Relaxed surfaces of VAl2Ge (I4/mmm)

Miller indices refer to the conventional cell with roughly a = 3.7 Å, c = 8.4 Å. A slab's termination, or an adsorbate's site, needn't be the most stable one. Unless it was free, the lattice is the bulk crystal's, which may come from another functional.

A (112) slab with Cl added as an adsorbate (16 Al, 1 Cl, 8 Ge and 8 V atoms), relaxed in RPBE with the first 16 atoms held:
33
Lattice="7.29 0 0 -0.5022 7.4264 0 0 0 21.3811" pbc="T T F"
Ge 1.01 1.383 5.728
Ge 4.404 5.096 5.728
Al 5.527 0.349 5.948
Al 3.625 2.174 5.943
Al 1.631 4.063 5.948
Al -0.271 5.888 5.943
V 6.306 3.171 6.274
V 2.41 6.884 6.274
Ge 3.826 0.484 8.314
Al 6.485 1.37 8.269
V 1.846 2.304 8.339
Al 4.508 3.239 8.266
Ge -0.07 4.197 8.314
Al 2.589 5.083 8.269
V 5.24 6.017 8.339
Al 0.612 6.952 8.266
Ge 2.709 3.249 10.543
V 0.781 5.126 10.522
Ge 6.106 6.962 10.544
Al 2.02 0.478 10.648
V 4.657 1.392 10.635
Al 0.051 2.353 10.594
Al 5.414 4.208 10.595
Al 3.433 6.066 10.639
V 0.223 0.55 12.599
V 3.618 4.261 12.595
Al 1.032 3.375 12.906
Al 6.293 5.286 12.906
Al 2.904 1.586 13.014
Ge 5.65 2.491 13.013
Ge 1.597 6.022 13.047
Al 4.428 7.084 13.02
Cl 3.915 0.622 15.027

A (112) slab with Cl added as an adsorbate (16 Al, 1 Cl, 8 Ge and 8 V atoms), relaxed in RPBE with the first 16 atoms held:
33
Lattice="7.29 0 0 -0.5022 7.4264 0 0 0 21.3811" pbc="T T F"
Ge 1.01 1.383 5.728
Ge 4.404 5.096 5.728
Al 5.527 0.349 5.948
Al 3.625 2.174 5.943
Al 1.631 4.063 5.948
Al -0.271 5.888 5.943
V 6.306 3.171 6.274
V 2.41 6.884 6.274
Ge 3.826 0.484 8.314
Al 6.485 1.37 8.269
V 1.846 2.304 8.339
Al 4.508 3.239 8.266
Ge -0.07 4.197 8.314
Al 2.589 5.083 8.269
V 5.24 6.017 8.339
Al 0.612 6.952 8.266
V 4.713 1.403 10.527
Ge 2.712 3.226 10.539
V 0.771 5.139 10.508
Al 0.039 2.325 10.594
Al 5.418 4.182 10.622
Al 3.44 6.052 10.592
Ge 6.097 6.947 10.58
Al 2.041 0.486 10.716
V 3.578 4.23 12.584
V 0.172 0.601 12.713
Al 0.959 3.462 12.827
Al 4.321 7.135 12.923
Al 6.238 5.306 12.96
Ge 1.631 6.031 13.047
Ge 5.469 2.398 13.124
Al 2.845 1.609 13.152
Cl 1.25 1.198 14.944

A (112) slab with OH added as an adsorbate (16 Al, 8 Ge, 1 H, 1 O and 8 V atoms), relaxed in RPBE with the first 16 atoms held:
34
Lattice="7.29 0 0 -0.5022 7.4264 0 0 0 21.3811" pbc="T T F"
Ge 1.01 1.383 5.728
Ge 4.404 5.096 5.728
Al 5.527 0.349 5.948
Al 3.625 2.174 5.943
Al 1.631 4.063 5.948
Al -0.271 5.888 5.943
V 6.306 3.171 6.274
V 2.41 6.884 6.274
Ge 3.826 0.484 8.314
Al 6.485 1.37 8.269
V 1.846 2.304 8.339
Al 4.508 3.239 8.266
Ge -0.07 4.197 8.314
Al 2.589 5.083 8.269
V 5.24 6.017 8.339
Al 0.612 6.952 8.266
V 4.672 1.408 10.52
Ge 2.714 3.251 10.541
Ge 6.104 6.963 10.54
Al 2.02 0.491 10.59
V 0.767 5.113 10.604
Al 3.443 6.066 10.588
Al 0.038 2.354 10.656
Al 5.418 4.189 10.667
V 0.224 0.529 12.598
V 3.599 4.264 12.601
Al 2.866 1.559 12.912
Al 4.416 7.048 12.912
Ge 5.428 2.231 13.044
Al 1.03 3.382 13.019
Al 6.315 5.294 13.016
Ge 1.749 6.198 13.012
O -0.016 4.292 14.365
H 6.7 3.701 14.889

A (112) slab with OH added as an adsorbate (16 Al, 8 Ge, 1 H, 1 O and 8 V atoms), relaxed in RPBE with the first 16 atoms held:
34
Lattice="7.29 0 0 -0.5022 7.4264 0 0 0 21.3811" pbc="T T F"
Ge 1.01 1.383 5.728
Ge 4.404 5.096 5.728
Al 5.527 0.349 5.948
Al 3.625 2.174 5.943
Al 1.631 4.063 5.948
Al -0.271 5.888 5.943
V 6.306 3.171 6.274
V 2.41 6.884 6.274
Ge 3.826 0.484 8.314
Al 6.485 1.37 8.269
V 1.846 2.304 8.339
Al 4.508 3.239 8.266
Ge -0.07 4.197 8.314
Al 2.589 5.083 8.269
V 5.24 6.017 8.339
Al 0.612 6.952 8.266
V 4.674 1.419 10.496
V 0.817 5.117 10.539
Ge 6.109 6.936 10.534
Al 2.034 0.467 10.627
Al 0.058 2.332 10.586
Ge 2.717 3.239 10.586
Al 3.437 6.032 10.583
Al 5.443 4.191 10.731
V 0.189 0.51 12.579
V 3.576 4.34 12.718
Al 4.327 7.202 12.787
Al 0.916 3.44 12.909
Al 2.829 1.614 12.965
Ge 5.515 2.293 13.029
Al 6.222 5.344 13.188
Ge 1.576 6.115 13.156
O 4.826 4.961 14.404
H 4.934 4.226 15.033

A (112) slab (16 Al, 8 Ge and 8 V atoms), relaxed in RPBE with the first 16 atoms held:
32
Lattice="7.29 0 0 -0.5022 7.4264 0 0 0 21.3811" pbc="T T F"
Ge 1.01 1.383 5.728
Ge 4.404 5.096 5.728
Al 5.527 0.349 5.948
Al 3.625 2.174 5.943
Al 1.631 4.063 5.948
Al -0.271 5.888 5.943
V 6.306 3.171 6.274
V 2.41 6.884 6.274
Ge 3.826 0.484 8.314
Al 6.485 1.37 8.269
V 1.846 2.304 8.339
Al 4.508 3.239 8.266
Ge -0.07 4.197 8.314
Al 2.589 5.083 8.269
V 5.24 6.017 8.339
Al 0.612 6.952 8.266
V 4.678 1.416 10.543
V 0.783 5.13 10.542
Al 2.019 0.484 10.615
Al 0.041 2.351 10.61
Ge 2.7 3.237 10.567
Al 5.412 4.197 10.614
Al 3.435 6.065 10.611
Ge 6.094 6.95 10.567
V 0.217 0.551 12.605
V 3.616 4.262 12.605
Al 2.9 1.547 12.937
Al 1 3.375 12.93
Al 6.296 5.261 12.936
Al 4.394 7.085 12.933
Ge 1.622 6.051 13.15
Ge 5.518 2.341 13.152
